Relaxed structures: F-43m ZnTe(110) on P-43m Cu3NbS4(110)

3 cells of ZnTe(110) on 2 of Cu3NbS4(110), with [1-1-2] along [1-10]; the film is strained by +3.4% and +3.4% in the plane and −2.0% along its normal. The learned potential PET-MAD placed the film on the substrate, for up to three pairs of terminations. DFT then relaxed up to 6 Å on each side of the interface, with the rest of the substrate held and the rest of the film rigid, and the same atoms of each slab alone.

The interface (30 Cu, 10 Nb, 40 S, 27 Te and 27 Zn atoms), relaxed in r2SCAN+rVV10:
134
Lattice="0 7.7043 0 -10.8955 0 0 0 0 51.2" pbc="T T F"
S -6.721 4.192 6.626
S -1.273 4.192 6.626
Cu -7.93 5.982 7.066
Cu -2.482 5.982 7.066
Nb -8.159 3.847 8.448
Nb -2.711 3.847 8.448
S -9.537 2.036 8.516
S -4.089 2.036 8.516
Cu -10.883 3.936 8.551
Cu -5.435 3.936 8.551
S -9.496 5.806 8.623
S -4.048 5.806 8.623
Cu -8.23 1.929 10.419
Cu -2.782 1.929 10.419
S -6.861 3.815 10.368
S -1.413 3.815 10.368
S -6.837 0.001 10.486
S -1.389 0.001 10.486
Cu -8.129 5.737 10.475
Cu -2.681 5.737 10.475
Nb -8.172 0 12.368
Cu -5.448 0 12.368
Nb -2.724 0 12.368
Cu 0 0 12.368
S -9.506 1.887 12.368
S -4.059 1.887 12.368
S -9.506 5.817 12.368
S -4.059 5.817 12.368
S -6.837 0 14.256
S -1.389 0 14.256
Cu -8.172 1.926 14.294
Cu -2.724 1.926 14.294
S -6.837 3.852 14.333
S -1.389 3.852 14.333
Cu -8.172 5.778 14.294
Cu -2.724 5.778 14.294
S -9.506 1.965 16.22
S -4.059 1.965 16.22
Nb -8.172 3.852 16.22
Cu -5.448 3.852 16.22
Nb -2.724 3.852 16.22
Cu 0 3.852 16.22
S -9.506 5.74 16.22
S -4.059 5.74 16.22
Cu -8.172 1.926 18.146
Cu -2.724 1.926 18.146
S -6.837 3.852 18.108
S -1.389 3.852 18.108
Cu -8.172 5.778 18.146
Cu -2.724 5.778 18.146
S -6.837 0 18.185
S -1.389 0 18.185
Nb -8.172 0 20.072
Cu -5.448 0 20.072
Nb -2.724 0 20.072
Cu 0 0 20.072
S -9.506 1.887 20.072
S -4.059 1.887 20.072
S -9.506 5.817 20.072
S -4.059 5.817 20.072
S -1.369 0.008 21.945
Cu -2.799 1.923 21.978
Cu -8.138 1.953 22.049
S -6.889 3.933 21.977
Cu -2.537 5.703 21.981
Cu -8.256 5.775 21.983
S -6.849 7.698 21.965
S -1.327 3.709 22.079
Cu -5.345 4.209 23.711
S -4.261 2.121 23.751
S -9.715 5.665 23.774
Cu -10.816 3.603 23.945
Nb -2.683 3.735 23.965
Nb -8.07 3.977 23.976
S -3.689 5.837 23.976
S -9.222 1.988 24.086
S -6.568 4.917 25.522
Cu -2.32 5.647 25.791
Cu -8.774 5.819 25.78
S -1.382 3.574 25.906
Te -5.265 1.856 27.389
Te -1.661 7.302 27.524
Zn -2.651 2.144 27.555
Zn -6.31 4.21 27.796
Te -9.004 4.542 27.908
Zn -10.052 6.9 28.107
Zn -6.073 0.75 29.595
Te -5.283 5.871 29.617
Te -8.865 0.842 29.717
Te -1.771 3.378 29.736
Zn -2.611 5.949 29.657
Zn -10.064 3.229 29.957
Te -5.323 2.037 31.802
Zn -2.652 2.016 31.835
Zn -6.19 4.595 31.773
Zn -9.854 7.171 31.805
Te -1.665 7.208 31.802
Te -8.916 4.643 31.866
Zn -6.239 0.737 33.919
Te -8.936 0.774 33.919
Zn -9.871 3.305 33.919
Te -1.673 3.342 33.919
Te -5.304 5.91 33.919
Zn -2.607 5.873 33.919
Zn -2.607 2.021 36.028
Te -5.304 2.058 36.029
Te -8.936 4.626 36.029
Zn -6.239 4.589 36.028
Zn -9.871 7.157 36.028
Te -1.673 7.194 36.029
Zn -6.239 0.737 38.138
Te -8.936 0.774 38.138
Zn -9.871 3.305 38.138
Te -1.673 3.342 38.138
Te -5.304 5.91 38.138
Zn -2.607 5.873 38.138
Zn -2.617 2.013 40.224
Zn -6.249 4.581 40.224
Zn -9.88 7.149 40.224
Te -5.316 2.049 40.254
Te -8.948 4.617 40.254
Te -1.684 7.185 40.254
Te -8.944 0.781 42.343
Te -1.681 3.349 42.343
Te -5.313 5.917 42.343
Zn -6.25 0.738 42.403
Zn -9.882 3.306 42.403
Zn -2.619 5.875 42.403
Zn -2.89 1.639 43.894
Zn -6.522 4.207 43.894
Zn -10.154 6.775 43.894
Te -5.395 1.948 44.582
Te -9.027 4.516 44.582
Te -1.763 7.084 44.582

The strained slab of F-43m ZnTe(110) alone (27 Te and 27 Zn atoms), relaxed in r2SCAN+rVV10:
54
Lattice="0 7.7043 0 -10.8955 0 0 0 0 30.24" pbc="T T F"
Te -5.385 1.961 6.567
Te -9.015 4.527 6.566
Te -1.751 7.099 6.566
Zn -2.882 1.65 7.255
Zn -6.512 4.217 7.255
Zn -10.143 6.784 7.257
Zn -6.241 0.748 8.747
Zn -9.872 3.315 8.746
Zn -2.608 5.885 8.746
Te -8.935 0.788 8.81
Te -1.671 3.358 8.808
Te -5.303 5.925 8.809
Zn -2.61 2.021 10.926
Te -5.309 2.056 10.896
Te -8.941 4.622 10.894
Zn -6.241 4.588 10.926
Zn -9.873 7.155 10.927
Te -1.677 7.192 10.896
Zn -6.23 0.745 13.011
Te -8.928 0.782 13.011
Zn -9.862 3.313 13.011
Te -1.664 3.35 13.011
Te -5.296 5.918 13.011
Zn -2.599 5.881 13.011
Zn -2.599 2.029 15.12
Te -5.296 2.066 15.12
Te -8.928 4.634 15.12
Zn -6.23 4.597 15.12
Zn -9.862 7.165 15.12
Te -1.664 7.202 15.12
Zn -6.23 0.745 17.229
Te -8.928 0.782 17.23
Zn -9.862 3.313 17.229
Te -1.664 3.35 17.23
Te -5.296 5.918 17.23
Zn -2.599 5.881 17.229
Zn -2.608 2.022 19.316
Te -5.307 2.057 19.346
Te -8.939 4.625 19.346
Zn -6.24 4.59 19.316
Zn -9.872 7.158 19.316
Te -1.675 7.193 19.346
Te -8.936 0.789 21.435
Te -1.672 3.357 21.435
Te -5.304 5.925 21.435
Zn -6.242 0.747 21.494
Zn -9.873 3.315 21.494
Zn -2.61 5.883 21.494
Zn -2.881 1.647 22.986
Zn -6.513 4.215 22.986
Zn -10.145 6.784 22.986
Te -5.386 1.956 23.674
Te -9.018 4.524 23.674
Te -1.754 7.092 23.674
